Relaxed structures: ZrNbAlC

Films of ZrNbAlC were cut with (10-10) or (11-20) faces. Each has the bulk's composition, and bare surfaces. The in-plane lattice was held at the bulk's, and all atoms relaxed.

ZrNbAlC (P-3m1), relaxed in r2SCAN+rVV10+SOC:
{"group": "P-3m1", "cell": {"a": 3.21, "c": 14.202}, "sites": [["Al", "2d", "1/3", "2/3", 0.2593], ["C", "1a", 0, 0, 0], ["C", "1b", 0, 0, 0.5], ["Nb", "2d", "1/3", "2/3", 0.584], ["Zr", "2d", "1/3", "2/3", 0.9086]]}

The (10-10) surface of ZrNbAlC (P-3m1), 8.3 Å film, relaxed in r2SCAN:
24
Lattice="3.2159 0 0 0 14.2299 0 0 0 20.3693" pbc="T T F"
Al 0 3.703 6.701
Zr 0 12.28 6.727
Nb 0 8.805 6.966
C 1.608 13.667 7.287
C 1.608 7.47 7.418
Zr 0 0.939 8.023
Nb 0 6.161 8.185
Al 1.608 3.683 8.974
Al 0 10.556 9.013
Nb 1.608 8.392 9.5
Zr 1.608 12.85 9.492
C 0 0 10.185
C 0 7.115 10.185
Zr 1.608 1.379 10.877
Nb 1.608 5.838 10.87
Al 0 3.674 11.356
Al 1.608 10.547 11.395
Nb 0 8.068 12.185
Zr 0 13.29 12.346
C 1.608 6.76 12.952
C 1.608 0.563 13.082
Nb 0 5.425 13.403
Zr 0 1.95 13.642
Al 0 10.527 13.669

The (10-10) surface of ZrNbAlC (P-3m1), 8.3 Å film, relaxed in PBEsol:
24
Lattice="3.1945 0 0 0 14.1369 0 0 0 20.3693" pbc="T T F"
Al 0 3.686 6.714
Zr 0 12.225 6.743
Nb 0 8.732 6.963
C 1.597 13.61 7.313
C 1.597 7.407 7.418
Zr 0 0.939 8.055
Nb 0 6.126 8.204
Al 1.597 3.666 8.994
Al 0 10.488 8.988
Nb 1.597 8.327 9.486
Zr 1.597 12.767 9.484
C 0 0 10.185
C 0 7.068 10.185
Zr 1.597 1.37 10.885
Nb 1.597 5.81 10.883
Al 0 3.649 11.381
Al 1.597 10.471 11.375
Nb 0 8.01 12.165
Zr 0 13.198 12.314
C 1.597 6.729 12.951
C 1.597 0.527 13.056
Nb 0 5.405 13.406
Zr 0 1.912 13.626
Al 0 10.451 13.655

The (10-10) surface of ZrNbAlC (P-3m1), 8.3 Å film, relaxed in r2SCAN+rVV10+SOC:
24
Lattice="3.21 0 0 0 14.202 0 0 0 20.3693" pbc="T T F"
Al 0 3.698 6.696
Zr 0 12.251 6.73
Nb 0 8.793 6.966
C 1.605 13.64 7.293
C 1.605 7.457 7.42
Zr 0 0.94 8.027
Nb 0 6.148 8.187
Al 1.605 3.674 8.972
Al 0 10.536 9.018
Nb 1.605 8.378 9.5
Zr 1.605 12.823 9.494
C 0 0 10.185
C 0 7.101 10.185
Zr 1.605 1.379 10.875
Nb 1.605 5.824 10.869
Al 0 3.666 11.351
Al 1.605 10.528 11.397
Nb 0 8.054 12.182
Zr 0 13.262 12.342
C 1.605 6.745 12.949
C 1.605 0.562 13.076
Nb 0 5.409 13.403
Zr 0 1.951 13.639
Al 0 10.504 13.674

The (11-20) surface of ZrNbAlC (P-3m1), 8.0 Å film, relaxed in r2SCAN:
40
Lattice="14.2299 0 0 0 5.5701 0 0 0 19.382" pbc="T T F"
Zr 1.238 1.043 6.394
Zr 12.991 4.527 6.394
C 0 2.785 6.486
Nb 6.015 1.014 6.638
Nb 8.215 4.556 6.638
C 7.115 2.785 6.652
Al 10.544 0.525 7.017
Al 3.685 5.045 7.017
C 0 0 7.944
Zr 12.946 1.856 8.027
Zr 1.284 3.714 8.027
C 7.115 0 8.14
Nb 8.329 1.836 8.12
Al 3.687 1.965 8.068
Al 10.543 3.605 8.068
Nb 5.901 3.734 8.12
Zr 1.31 0.906 9.691
Nb 5.878 0.921 9.691
Al 10.587 1.103 9.691
C 0 2.785 9.691
C 7.115 2.785 9.691
Al 3.643 4.467 9.691
Nb 8.352 4.649 9.691
Zr 12.92 4.665 9.691
C 7.115 0 11.242
Nb 8.329 1.836 11.262
Al 3.687 1.965 11.314
Al 10.543 3.605 11.314
Nb 5.901 3.734 11.262
C 0 0 11.438
Zr 12.946 1.856 11.355
Zr 1.284 3.714 11.355
Al 10.544 0.525 12.365
Al 3.685 5.045 12.365
Nb 6.015 1.014 12.744
C 7.115 2.785 12.73
Nb 8.215 4.556 12.744
C 0 2.785 12.896
Zr 1.238 1.043 12.988
Zr 12.991 4.527 12.988

The (11-20) surface of ZrNbAlC (P-3m1), 8.0 Å film, relaxed in PBEsol:
40
Lattice="14.1369 0 0 0 5.5331 0 0 0 19.382" pbc="T T F"
Zr 1.232 1.019 6.438
Zr 12.905 4.514 6.438
C 0 2.767 6.509
Nb 5.958 1.016 6.666
C 7.068 2.767 6.656
Nb 8.179 4.517 6.666
Al 10.473 0.569 6.988
Al 3.664 4.964 6.988
C 0 0 7.975
Zr 12.862 1.848 8.037
Zr 1.275 3.685 8.037
C 7.068 0 8.138
Nb 8.268 1.824 8.133
Al 3.656 1.933 8.063
Al 10.481 3.6 8.063
Nb 5.868 3.709 8.133
Zr 1.286 0.901 9.691
Nb 5.856 0.921 9.691
Al 10.517 1.058 9.691
C 0 2.767 9.691
C 7.068 2.767 9.691
Al 3.62 4.475 9.691
Nb 8.28 4.613 9.691
Zr 12.851 4.633 9.691
C 7.068 0 11.244
Nb 8.268 1.824 11.249
Nb 5.868 3.709 11.249
Zr 12.862 1.848 11.345
Al 3.656 1.933 11.319
Al 10.481 3.6 11.319
Zr 1.275 3.685 11.345
C 0 0 11.407
Al 10.473 0.569 12.394
Al 3.664 4.964 12.394
Nb 5.958 1.016 12.716
C 7.068 2.767 12.726
Nb 8.179 4.517 12.716
Zr 1.232 1.019 12.944
C 0 2.767 12.873
Zr 12.905 4.514 12.944

The (11-20) surface of ZrNbAlC (P-3m1), 8.0 Å film, relaxed in r2SCAN+rVV10+SOC:
40
Lattice="14.202 0 0 0 5.5599 0 0 0 19.382" pbc="T T F"
Zr 1.24 1.041 6.396
Zr 12.962 4.519 6.396
C 0 2.78 6.49
Nb 6.001 1.01 6.638
Nb 8.201 4.55 6.638
C 7.101 2.78 6.655
Al 10.524 0.532 7.01
Al 3.678 5.028 7.01
C 0 0 7.946
Zr 12.918 1.853 8.03
Zr 1.284 3.707 8.03
C 7.101 0 8.142
Nb 8.315 1.832 8.122
Al 3.679 1.955 8.076
Al 10.523 3.605 8.076
Nb 5.887 3.728 8.122
Zr 1.308 0.903 9.691
Nb 5.865 0.921 9.691
Al 10.567 1.092 9.691
C 0 2.78 9.691
C 7.101 2.78 9.691
Al 3.635 4.467 9.691
Nb 8.337 4.639 9.691
Zr 12.894 4.657 9.691
C 7.101 0 11.24
Nb 8.315 1.832 11.26
Al 3.679 1.955 11.306
Al 10.523 3.605 11.306
Nb 5.887 3.728 11.26
C 0 0 11.436
Zr 12.918 1.853 11.352
Zr 1.284 3.707 11.352
Al 10.524 0.532 12.372
Al 3.678 5.028 12.372
Nb 6.001 1.01 12.744
C 7.101 2.78 12.727
Nb 8.201 4.55 12.744
C 0 2.78 12.892
Zr 1.24 1.041 12.986
Zr 12.962 4.519 12.986
